Relaxed structures from a DFT study of interstitial N next to interstitial O in Si (Fd-3m)

They can include metastable forms, forms that only their symmetry keeps from distorting, and reference structures, such as a clean host or a free molecule. Many lattices were held, and may come from another functional. Learned potentials proposed many of the starting structures, and made any amorphous part.

A supercell with the defect (1 N, 1 O and 216 Si atoms, charge +1), relaxed in r2SCAN:
218
Lattice="16.3327 0 0 0 0 16.3327 0 -16.3327 0" pbc="T T T"
Si 6.13 -15.652 0.679
Si 11.553 -15.653 0.696
Si 0.69 -15.647 0.689
Si 3.427 -12.916 0.69
Si 8.839 -12.929 0.683
Si 14.29 -12.915 0.696
Si 0.693 -10.178 0.687
Si 6.128 -10.208 0.682
Si 11.567 -10.202 0.684
Si 3.406 -7.487 0.671
Si 8.846 -7.49 0.682
Si 14.291 -7.492 0.679
Si 0.684 -4.775 0.677
Si 6.125 -4.768 0.672
Si 11.554 -4.789 0.689
Si 8.817 -2.055 0.686
Si 14.285 -2.052 0.69
Si 3.413 -2.046 0.677
Si 4.793 -14.282 2.037
Si 10.197 -14.288 2.047
Si 15.658 -14.284 2.037
Si 7.487 -11.568 2.047
Si 12.928 -11.557 2.047
Si 2.059 -11.547 2.032
Si 4.767 -8.846 2.038
Si 10.207 -8.848 2.048
Si 15.655 -8.841 2.039
Si 12.92 -6.154 2.036
Si 2.047 -6.135 2.034
Si 7.485 -6.127 2.039
Si 4.774 -3.407 2.035
Si 10.187 -3.419 2.031
Si 15.656 -3.418 2.032
Si 2.057 -0.683 2.031
Si 7.481 -0.683 2.039
Si 12.923 -0.686 2.038
Si 3.437 -15.654 3.37
Si 8.834 -15.655 3.397
Si 14.296 -15.657 3.381
Si 0.695 -12.912 3.376
Si 6.141 -12.931 3.419
Si 11.563 -12.925 3.395
Si 3.415 -10.204 3.41
Si 8.85 -10.213 3.408
Si 14.294 -10.196 3.398
Si 0.69 -7.502 3.393
Si 6.128 -7.49 3.401
Si 11.569 -7.502 3.419
Si 3.415 -4.777 3.386
Si 8.843 -4.776 3.41
Si 14.292 -4.798 3.371
Si 0.696 -2.057 3.377
Si 6.141 -2.051 3.393
Si 11.55 -2.057 3.376
Si 2.091 -14.267 4.697
Si 12.934 -14.293 4.73
Si 15.668 -11.55 4.736
Si 15.65 -6.158 4.734
Si 12.906 -3.451 4.698
Si 2.057 -3.417 4.736
Si 4.797 -0.678 4.733
Si 10.189 -0.696 4.735
Si 15.665 -0.691 4.721
Si 7.5 -14.294 4.782
Si 4.777 -11.565 4.77
Si 10.213 -11.574 4.771
Si 7.49 -8.85 4.764
Si 12.933 -8.86 4.782
Si 2.05 -8.848 4.768
Si 4.769 -6.13 4.761
Si 10.205 -6.136 4.771
Si 7.487 -3.41 4.768
Si 0.754 -15.65 6.015
Si 14.29 -2.114 6.015
Si 6.127 -15.654 6.13
Si 11.553 -15.657 6.065
Si 3.409 -12.929 6.122
Si 8.874 -12.941 6.145
Si 14.296 -12.915 6.066
Si 0.683 -10.208 6.126
Si 6.141 -10.213 6.133
Si 11.579 -10.235 6.144
Si 3.413 -7.488 6.129
Si 8.851 -7.502 6.133
Si 14.293 -7.488 6.131
Si 0.7 -4.816 6.065
Si 6.127 -4.774 6.128
Si 11.568 -4.77 6.123
Si 3.455 -2.061 6.064
Si 8.847 -2.045 6.127
Si 15.743 -14.243 7.337
Si 12.879 -0.771 7.337
Si 15.647 -3.478 7.377
Si 2.12 -0.674 7.375
Si 4.762 -14.29 7.489
Si 10.241 -14.324 7.494
Si 2.043 -11.573 7.486
Si 7.503 -11.579 7.492
Si 12.963 -11.601 7.494
Si 4.772 -8.851 7.486
Si 10.218 -8.863 7.492
Si 15.656 -8.848 7.488
Si 2.044 -6.126 7.481
Si 7.49 -6.133 7.486
Si 12.93 -6.122 7.49
Si 4.766 -3.404 7.48
Si 10.212 -3.404 7.487
Si 7.487 -0.684 7.488
Si 14.653 -16.015 8.341
Si 0.626 -1.985 8.589
Si 3.395 -15.665 8.837
Si 0.677 -12.942 8.848
Si 6.127 -12.931 8.848
Si 3.404 -10.209 8.846
Si 0.682 -7.483 8.846
Si 6.118 -7.48 8.849
Si 11.57 -7.489 8.848
Si 8.847 -4.767 8.846
Si 14.304 -4.755 8.838
Si 3.342 -4.703 8.842
Si 6.121 -2.044 8.846
Si 11.579 -2.039 8.849
Si 8.85 -15.657 8.85
Si 11.689 -13.049 8.864
Si 8.883 -10.245 8.857
Si 14.296 -10.212 8.85
N 15.769 -0.797 9.087
O 14.175 -15.539 9.971
Si 2.029 -14.305 10.207
Si 7.488 -14.293 10.207
Si 4.764 -11.57 10.207
Si 10.273 -11.635 10.211
Si 15.653 -11.572 10.211
Si 7.498 -8.859 10.203
Si 2.044 -8.844 10.205
Si 12.932 -8.849 10.207
Si 4.731 -6.092 10.192
Si 10.209 -6.125 10.207
Si 15.651 -6.119 10.204
Si 7.483 -3.405 10.205
Si 12.943 -3.389 10.208
Si 1.923 -3.285 10.166
Si 4.759 -0.679 10.204
Si 10.21 -0.681 10.211
Si 12.966 -14.328 10.47
Si 15.362 -0.393 10.707
Si 6.123 -15.653 11.565
Si 3.398 -12.935 11.565
Si 8.847 -12.933 11.57
Si 0.686 -10.208 11.568
Si 6.122 -10.203 11.566
Si 11.571 -10.209 11.569
Si 3.395 -7.469 11.561
Si 8.841 -7.484 11.566
Si 14.291 -7.484 11.565
Si 6.107 -4.756 11.56
Si 11.572 -4.76 11.566
Si 0.655 -4.725 11.552
Si 3.363 -2.017 11.552
Si 8.846 -2.048 11.568
Si 11.5 -15.684 11.674
Si 0.718 -15.536 11.744
Si 14.323 -12.864 11.673
Si 14.173 -2.08 11.744
Si 4.764 -14.29 12.926
Si 2.046 -11.565 12.931
Si 7.486 -11.562 12.924
Si 4.762 -8.832 12.919
Si 10.2 -8.848 12.923
Si 15.653 -8.843 12.924
Si 2.03 -6.096 12.908
Si 7.471 -6.123 12.918
Si 12.93 -6.126 12.927
Si 4.734 -3.391 12.907
Si 10.203 -3.408 12.932
Si 7.482 -0.682 12.925
Si 10.167 -14.274 12.98
Si 12.912 -11.529 12.979
Si 15.65 -3.414 12.984
Si 2.053 -0.679 12.985
Si 15.654 -14.212 13.069
Si 12.85 -0.684 13.069
Si 8.82 -15.66 14.314
Si 3.419 -15.64 14.315
Si 6.125 -12.926 14.284
Si 11.559 -12.922 14.316
Si 3.409 -10.198 14.282
Si 8.844 -10.206 14.291
Si 14.297 -10.182 14.313
Si 0.681 -7.472 14.273
Si 6.123 -7.485 14.289
Si 11.564 -7.488 14.283
Si 3.399 -4.76 14.282
Si 8.835 -4.772 14.282
Si 14.278 -4.782 14.315
Si 0.677 -2.04 14.326
Si 6.109 -2.043 14.272
Si 14.277 -15.641 14.35
Si 0.71 -12.872 14.37
Si 11.509 -2.072 14.37
Si 4.771 -11.56 15.643
Si 2.044 -8.833 15.633
Si 4.762 -6.123 15.644
Si 10.198 -6.132 15.643
Si 7.471 -3.405 15.634
Si 2.063 -14.28 15.68
Si 7.475 -14.285 15.655
Si 12.914 -14.275 15.687
Si 10.198 -11.559 15.664
Si 15.652 -11.532 15.69
Si 7.484 -8.845 15.652
Si 12.923 -8.837 15.655
Si 15.652 -6.135 15.655
Si 2.049 -3.41 15.66
Si 12.919 -3.423 15.68
Si 4.774 -0.681 15.655
Si 10.171 -0.681 15.69
Si 15.651 -0.68 15.681
